Relaxed structures: Cmmm BiTi8O7(010) on P63/mmc BaAgP(0001)

3 cells of BiTi8O7(010) on 4 of BaAgP(0001), with [100] along [1-100]; the film is strained by −0.4% and −0.8% in the plane and +0.5% along its normal. The learned potential PET-MAD placed the film on the substrate, for up to three pairs of terminations. DFT then relaxed up to 6 Å on each side of the interface, with the rest of the substrate held and the rest of the film rigid, and the same atoms of each slab alone.

The interface (20 Ag, 20 Ba, 6 Bi, 42 O, 20 P and 48 Ti atoms), relaxed in r2SCAN+rVV10:
156
Lattice="0 7.7661 0 -8.9675 0 0 0 0 53.76" pbc="T T F"
Ba -4.486 0.079 7.447
Ba -0.002 0.079 7.447
Ag -4.486 5.013 9.09
Ag -0.002 5.013 9.09
P -6.726 6.474 9.14
P -2.243 6.474 9.14
Ag -6.725 1.42 9.348
Ag -2.241 1.42 9.348
P -4.484 2.541 9.489
P -0.001 2.541 9.489
Ba -6.728 3.928 11.482
Ba -2.244 3.928 11.482
Ba -4.487 7.725 11.509
Ba -0.003 7.725 11.509
P -6.726 1.294 13.714
P -2.242 1.294 13.714
Ag -4.484 2.589 13.714
Ag 0 2.589 13.714
P -4.484 5.177 13.714
P 0 5.177 13.714
Ag -6.726 6.472 13.714
Ag -2.242 6.472 13.714
Ba -4.484 0 15.931
Ba 0 0 15.931
Ba -6.726 3.883 15.931
Ba -2.242 3.883 15.931
Ag -6.726 1.294 18.147
Ag -2.242 1.294 18.147
P -4.484 2.589 18.147
P 0 2.589 18.147
Ag -4.484 5.177 18.147
Ag 0 5.177 18.147
P -6.726 6.472 18.147
P -2.242 6.472 18.147
Ba -4.484 0 20.363
Ba 0 0 20.363
Ba -6.726 3.883 20.363
Ba -2.242 3.883 20.363
P -6.726 1.294 22.579
P -2.242 1.294 22.579
Ag -4.484 2.589 22.579
Ag 0 2.589 22.579
P -4.484 5.177 22.579
P 0 5.177 22.579
Ag -6.726 6.472 22.579
Ag -2.242 6.472 22.579
Ba -8.964 0.032 24.839
Ba -4.493 0.03 24.846
Ba -2.249 3.847 24.804
Ba -6.725 3.85 24.823
P -6.73 6.442 26.93
P -2.25 6.431 26.863
P -8.964 2.591 27.024
Ag -8.957 5.25 27.021
P -4.498 2.597 27.057
Ag -4.508 5.241 27.051
Ag -2.244 1.148 27.184
Ag -6.727 1.174 27.222
Ba -2.224 3.897 29.022
Ba -6.776 3.886 29.22
O -8.36 2.502 31.239
O -5.421 2.501 31.247
O -8.368 5.276 31.227
O -5.412 5.277 31.239
O -2.403 2.494 31.258
O -2.405 5.282 31.261
O -8.383 0.005 32.011
O -5.398 0.005 32.011
O -2.405 0.006 32.008
Ti -6.892 1.455 32.084
Ti -3.91 1.463 32.055
Ti -0.901 1.462 32.059
Ti -6.892 6.321 32.074
Ti -3.909 6.315 32.058
Ti -0.902 6.316 32.059
Ti -8.395 3.891 32.597
Ti -5.382 3.89 32.609
Ti -2.41 3.888 32.627
Ti -8.388 0.004 34.081
Ti -5.392 0.004 34.08
Ti -2.407 0.005 34.07
O -8.383 3.888 34.596
O -5.399 3.888 34.604
O -2.406 3.887 34.615
Ti -3.902 2.449 34.708
Ti -0.911 2.449 34.704
Ti -6.891 2.451 34.701
Ti -6.891 5.324 34.7
Ti -3.902 5.327 34.708
Ti -0.911 5.326 34.704
O -8.384 1.349 35.53
O -5.399 1.348 35.53
O -2.406 1.347 35.527
O -8.383 6.425 35.53
O -5.399 6.426 35.53
O -2.406 6.428 35.527
O -6.891 0.005 37.55
O -3.902 0.005 37.55
O -0.913 0.005 37.55
Ti -8.386 1.378 37.55
Ti -5.397 1.378 37.55
Ti -2.408 1.378 37.55
Bi -6.891 3.887 37.55
Bi -3.902 3.887 37.55
Bi -0.913 3.887 37.55
Ti -8.386 6.397 37.55
Ti -5.397 6.397 37.55
Ti -2.408 6.397 37.55
O -8.386 1.368 39.563
O -5.397 1.368 39.563
O -2.408 1.368 39.563
O -8.386 6.406 39.563
O -5.397 6.406 39.563
O -2.407 6.406 39.563
Ti -6.891 2.454 40.432
Ti -3.902 2.454 40.432
Ti -0.913 2.454 40.432
Ti -6.891 5.32 40.432
Ti -3.902 5.32 40.432
Ti -0.913 5.32 40.432
O -8.386 3.887 40.535
O -5.397 3.887 40.535
O -2.408 3.887 40.535
Ti -8.386 0.004 40.995
Ti -5.397 0.004 40.995
Ti -2.408 0.004 40.995
Ti -8.386 3.884 42.515
Ti -5.397 3.884 42.515
Ti -2.408 3.884 42.515
O -8.388 0.002 42.999
O -5.399 0.002 42.999
O -2.41 0.002 42.999
Ti -6.893 1.419 43.076
Ti -3.904 1.419 43.076
Ti -0.914 1.419 43.076
Ti -6.892 6.349 43.073
Ti -3.903 6.349 43.073
Ti -0.914 6.349 43.073
O -8.385 2.515 43.946
O -5.396 2.515 43.946
O -2.407 2.515 43.946
O -8.387 5.255 43.943
O -5.398 5.255 43.943
O -2.409 5.255 43.943
Ti -8.387 2.517 45.839
Ti -5.398 2.517 45.839
Ti -2.409 2.517 45.839
Ti -8.391 5.232 45.835
Ti -5.402 5.232 45.835
Ti -2.412 5.232 45.835
O -6.895 3.877 46.119
O -3.906 3.877 46.119
O -0.916 3.877 46.119
Bi -6.889 7.759 46.328
Bi -3.9 7.759 46.328
Bi -0.911 7.759 46.328

The strained slab of Cmmm BiTi8O7(010) alone (6 Bi, 42 O and 48 Ti atoms), relaxed in r2SCAN+rVV10:
96
Lattice="0 7.7661 0 -8.9675 0 0 0 0 28.8" pbc="T T F"
O -8.398 2.454 6.89
O -5.409 2.454 6.89
O -2.42 2.454 6.89
O -8.398 5.304 6.889
O -5.409 5.304 6.889
O -2.42 5.304 6.889
O -8.399 7.762 7.647
O -5.409 7.762 7.647
O -2.42 7.762 7.647
Ti -6.904 1.469 7.665
Ti -3.915 1.469 7.665
Ti -0.925 1.469 7.665
Ti -6.904 6.289 7.665
Ti -3.915 6.289 7.665
Ti -0.925 6.289 7.665
Ti -8.398 3.879 8.16
Ti -5.409 3.879 8.16
Ti -2.42 3.879 8.16
Ti -8.398 7.762 9.7
Ti -5.409 7.762 9.7
Ti -2.42 7.762 9.7
O -8.398 3.879 10.165
O -5.409 3.879 10.165
O -2.42 3.879 10.165
Ti -6.903 2.448 10.291
Ti -3.914 2.448 10.291
Ti -0.925 2.448 10.291
Ti -6.903 5.31 10.29
Ti -3.914 5.31 10.29
Ti -0.925 5.31 10.29
O -8.398 1.35 11.146
O -5.409 1.35 11.146
O -2.419 1.35 11.146
O -8.398 6.407 11.146
O -5.409 6.407 11.146
O -2.419 6.407 11.146
Ti -8.396 1.368 13.156
Ti -5.406 1.368 13.156
Ti -2.417 1.368 13.156
Bi -6.901 3.877 13.156
Bi -3.911 3.877 13.156
Bi -0.922 3.877 13.156
Ti -8.396 6.387 13.156
Ti -5.406 6.387 13.156
Ti -2.417 6.387 13.156
O -6.901 7.761 13.156
O -3.912 7.761 13.156
O -0.922 7.761 13.156
O -8.395 1.358 15.17
O -5.406 1.358 15.17
O -2.417 1.358 15.17
O -8.395 6.396 15.17
O -5.406 6.396 15.17
O -2.417 6.396 15.17
Ti -6.901 2.444 16.039
Ti -3.911 2.444 16.039
Ti -0.922 2.444 16.039
Ti -6.9 5.31 16.039
Ti -3.911 5.31 16.039
Ti -0.922 5.31 16.039
O -8.395 3.877 16.142
O -5.406 3.877 16.142
O -2.417 3.877 16.142
Ti -8.395 7.76 16.602
Ti -5.406 7.76 16.602
Ti -2.417 7.76 16.602
Ti -8.396 3.874 18.122
Ti -5.407 3.874 18.122
Ti -2.417 3.874 18.122
O -8.397 7.758 18.606
O -5.408 7.758 18.606
O -2.419 7.758 18.606
Ti -6.902 1.409 18.683
Ti -3.913 1.409 18.683
Ti -0.924 1.409 18.683
Ti -6.901 6.34 18.68
Ti -3.912 6.34 18.68
Ti -0.923 6.34 18.68
O -8.397 5.245 19.549
O -5.407 5.245 19.549
O -2.418 5.245 19.549
O -8.394 2.505 19.552
O -5.405 2.505 19.552
O -2.416 2.505 19.552
Ti -8.397 2.507 21.446
Ti -5.408 2.507 21.446
Ti -2.418 2.507 21.446
Ti -8.4 5.222 21.441
Ti -5.411 5.222 21.441
Ti -2.422 5.222 21.441
O -6.904 3.867 21.726
O -3.915 3.867 21.726
O -0.926 3.867 21.726
Bi -6.898 7.749 21.934
Bi -3.909 7.749 21.934
Bi -0.92 7.749 21.934

The interface (20 Ag, 20 Ba, 6 Bi, 42 O, 20 P and 48 Ti atoms), relaxed in r2SCAN+rVV10:
156
Lattice="0 7.7661 0 -8.9675 0 0 0 0 53.76" pbc="T T F"
Ba -4.486 0.079 7.015
Ba -0.002 0.079 7.015
Ag -4.486 5.013 8.659
Ag -0.002 5.013 8.659
P -6.726 6.474 8.709
P -2.243 6.474 8.709
Ag -6.725 1.42 8.917
Ag -2.241 1.42 8.917
P -4.484 2.541 9.058
P -0.001 2.541 9.058
Ba -6.728 3.928 11.05
Ba -2.244 3.928 11.05
Ba -4.487 7.725 11.078
Ba -0.003 7.725 11.078
P -6.726 1.294 13.283
P -2.242 1.294 13.283
Ag -4.484 2.589 13.283
Ag 0 2.589 13.283
P -4.484 5.177 13.283
P 0 5.177 13.283
Ag -6.726 6.472 13.283
Ag -2.242 6.472 13.283
Ba -4.484 0 15.499
Ba 0 0 15.499
Ba -6.726 3.883 15.499
Ba -2.242 3.883 15.499
Ag -6.726 1.294 17.715
Ag -2.242 1.294 17.715
P -4.484 2.589 17.715
P 0 2.589 17.715
Ag -4.484 5.177 17.715
Ag 0 5.177 17.715
P -6.726 6.472 17.715
P -2.242 6.472 17.715
Ba -4.484 0 19.931
Ba 0 0 19.931
Ba -6.726 3.883 19.931
Ba -2.242 3.883 19.931
P -6.726 1.294 22.148
P -2.242 1.294 22.148
Ag -4.484 2.589 22.148
Ag 0 2.589 22.148
P -4.484 5.177 22.148
P 0 5.177 22.148
Ag -6.726 6.472 22.148
Ag -2.242 6.472 22.148
Ba -8.966 0.062 24.415
Ba -4.483 0.061 24.417
Ba -6.724 3.849 24.381
Ba -2.242 3.849 24.381
P -6.722 6.456 26.415
P -2.242 6.455 26.414
Ag -8.965 5.306 26.544
Ag -4.482 5.299 26.556
P -8.965 2.612 26.671
P -4.481 2.61 26.696
Ag -6.723 1.177 26.792
Ag -2.239 1.177 26.792
Ba -6.734 4.001 28.528
Ba -2.225 4.001 28.527
Bi -8.96 4.499 31.533
O -8.959 0.635 31.846
O -5.956 0.625 31.89
O -2.994 0.625 31.89
Bi -5.976 4.524 32.014
Bi -2.974 4.525 32.013
Ti -7.447 1.969 32.136
Ti -4.475 2.006 32.127
Ti -1.503 1.969 32.136
Ti -7.461 7.029 32.142
Ti -4.475 7.037 32.15
Ti -1.49 7.029 32.142
O -7.472 1.989 34.072
O -4.475 1.986 34.075
O -1.477 1.989 34.072
O -7.47 7.076 34.071
O -4.475 7.08 34.082
O -1.48 7.076 34.071
Ti -8.959 3.094 34.916
Ti -5.972 3.106 34.904
Ti -2.978 3.106 34.904
Ti -8.959 5.969 34.914
Ti -5.973 5.955 34.907
Ti -2.977 5.956 34.907
O -7.488 4.531 34.991
O -4.475 4.531 35.006
O -1.462 4.531 34.991
Ti -7.465 0.648 35.511
Ti -1.485 0.648 35.511
Ti -4.475 0.652 35.509
Ti -7.464 4.531 37.025
Ti -4.475 4.531 37.025
Ti -1.486 4.531 37.025
O -7.464 0.648 37.484
O -4.475 0.648 37.484
O -1.486 0.648 37.484
Ti -8.959 2.081 37.588
Ti -5.97 2.081 37.588
Ti -2.98 2.081 37.588
Ti -8.959 6.981 37.588
Ti -5.97 6.981 37.588
Ti -2.981 6.981 37.588
O -7.464 3.167 38.457
O -4.475 3.167 38.457
O -1.486 3.167 38.457
O -7.464 5.895 38.457
O -4.475 5.895 38.457
O -1.486 5.895 38.457
Bi -8.959 0.648 40.47
Bi -5.97 0.648 40.47
Bi -2.981 0.648 40.47
Ti -7.465 3.158 40.47
Ti -4.476 3.158 40.47
Ti -1.486 3.158 40.47
O -8.959 4.531 40.47
O -5.97 4.531 40.47
O -2.981 4.531 40.47
Ti -7.465 5.905 40.47
Ti -4.475 5.905 40.47
Ti -1.486 5.905 40.47
O -7.46 3.133 42.476
O -4.471 3.133 42.476
O -1.481 3.133 42.476
O -7.461 5.938 42.477
O -4.471 5.938 42.477
O -1.482 5.938 42.477
Ti -8.954 2.078 43.386
Ti -5.965 2.078 43.386
Ti -2.976 2.078 43.386
Ti -8.955 6.995 43.386
Ti -5.966 6.995 43.386
Ti -2.977 6.995 43.386
O -7.462 0.654 43.499
O -4.473 0.654 43.499
O -1.483 0.654 43.499
Ti -7.463 4.535 43.854
Ti -4.474 4.535 43.854
Ti -1.485 4.535 43.854
Ti -7.462 0.653 45.533
Ti -4.473 0.653 45.533
Ti -1.484 0.653 45.533
O -7.462 4.536 45.845
O -4.473 4.536 45.845
O -1.484 4.536 45.845
Ti -8.955 3.058 45.94
Ti -5.966 3.058 45.94
Ti -2.976 3.058 45.94
Ti -8.956 6.013 45.94
Ti -5.967 6.013 45.94
Ti -2.978 6.013 45.94
O -7.461 2.129 46.761
O -4.472 2.129 46.761
O -1.482 2.129 46.761
O -7.463 6.94 46.761
O -4.473 6.94 46.761
O -1.484 6.94 46.761

The strained slab of Cmmm BiTi8O7(010) alone (6 Bi, 42 O and 48 Ti atoms), relaxed in r2SCAN+rVV10:
96
Lattice="0 7.7661 0 -8.9675 0 0 0 0 28.8" pbc="T T F"
Bi -8.959 4.548 6.657
O -8.96 0.67 7.25
O -5.959 0.666 7.304
O -2.993 0.668 7.305
Bi -6.003 4.552 7.32
Bi -2.947 4.551 7.319
Ti -7.46 2.036 7.57
Ti -4.478 2.046 7.574
Ti -1.492 2.035 7.569
Ti -7.464 7.064 7.57
Ti -4.475 7.061 7.574
Ti -1.488 7.062 7.571
O -7.478 2.01 9.487
O -4.476 2.005 9.496
O -1.473 2.01 9.486
O -7.476 7.097 9.487
O -4.476 7.101 9.495
O -1.475 7.097 9.487
Ti -8.96 3.111 10.347
Ti -5.974 3.134 10.317
Ti -2.977 3.134 10.317
Ti -8.959 5.996 10.345
Ti -5.974 5.973 10.318
Ti -2.977 5.973 10.317
O -7.497 4.553 10.396
O -4.476 4.553 10.41
O -1.455 4.553 10.396
Ti -7.462 0.67 10.926
Ti -4.476 0.67 10.926
Ti -1.49 0.67 10.926
Ti -7.465 4.553 12.44
Ti -4.476 4.553 12.44
Ti -1.487 4.553 12.44
O -7.465 0.67 12.9
O -4.476 0.67 12.9
O -1.487 0.67 12.9
Ti -8.96 2.103 13.003
Ti -5.97 2.103 13.003
Ti -2.981 2.103 13.003
Ti -8.96 7.003 13.003
Ti -5.97 7.003 13.003
Ti -2.981 7.003 13.003
O -7.465 3.189 13.872
O -4.476 3.189 13.872
O -1.487 3.189 13.872
O -7.465 5.917 13.872
O -4.476 5.917 13.872
O -1.487 5.917 13.872
Bi -8.96 0.671 15.885
Bi -5.97 0.671 15.885
Bi -2.981 0.671 15.885
Ti -7.465 3.18 15.885
Ti -4.476 3.18 15.885
Ti -1.487 3.18 15.885
O -8.96 4.554 15.885
O -5.971 4.554 15.885
O -2.981 4.554 15.885
Ti -7.465 5.927 15.885
Ti -4.476 5.927 15.885
Ti -1.487 5.927 15.885
O -7.46 3.156 17.891
O -4.471 3.156 17.891
O -1.482 3.156 17.891
O -7.461 5.96 17.892
O -4.472 5.96 17.892
O -1.483 5.96 17.892
Ti -8.955 2.1 18.801
Ti -5.966 2.1 18.801
Ti -2.976 2.1 18.801
Ti -8.956 7.017 18.801
Ti -5.966 7.017 18.801
Ti -2.977 7.017 18.801
O -7.462 0.676 18.914
O -4.473 0.676 18.914
O -1.484 0.676 18.914
Ti -7.464 4.558 19.269
Ti -4.475 4.558 19.269
Ti -1.486 4.558 19.269
Ti -7.463 0.676 20.948
Ti -4.473 0.676 20.948
Ti -1.484 0.676 20.948
O -7.463 4.559 21.26
O -4.474 4.559 21.26
O -1.484 4.559 21.26
Ti -8.956 3.081 21.355
Ti -5.966 3.081 21.355
Ti -2.977 3.081 21.355
Ti -8.957 6.035 21.355
Ti -5.967 6.035 21.355
Ti -2.978 6.035 21.355
O -7.462 2.151 22.176
O -4.472 2.151 22.176
O -1.483 2.151 22.176
O -7.463 6.963 22.176
O -4.474 6.963 22.176
O -1.485 6.963 22.176
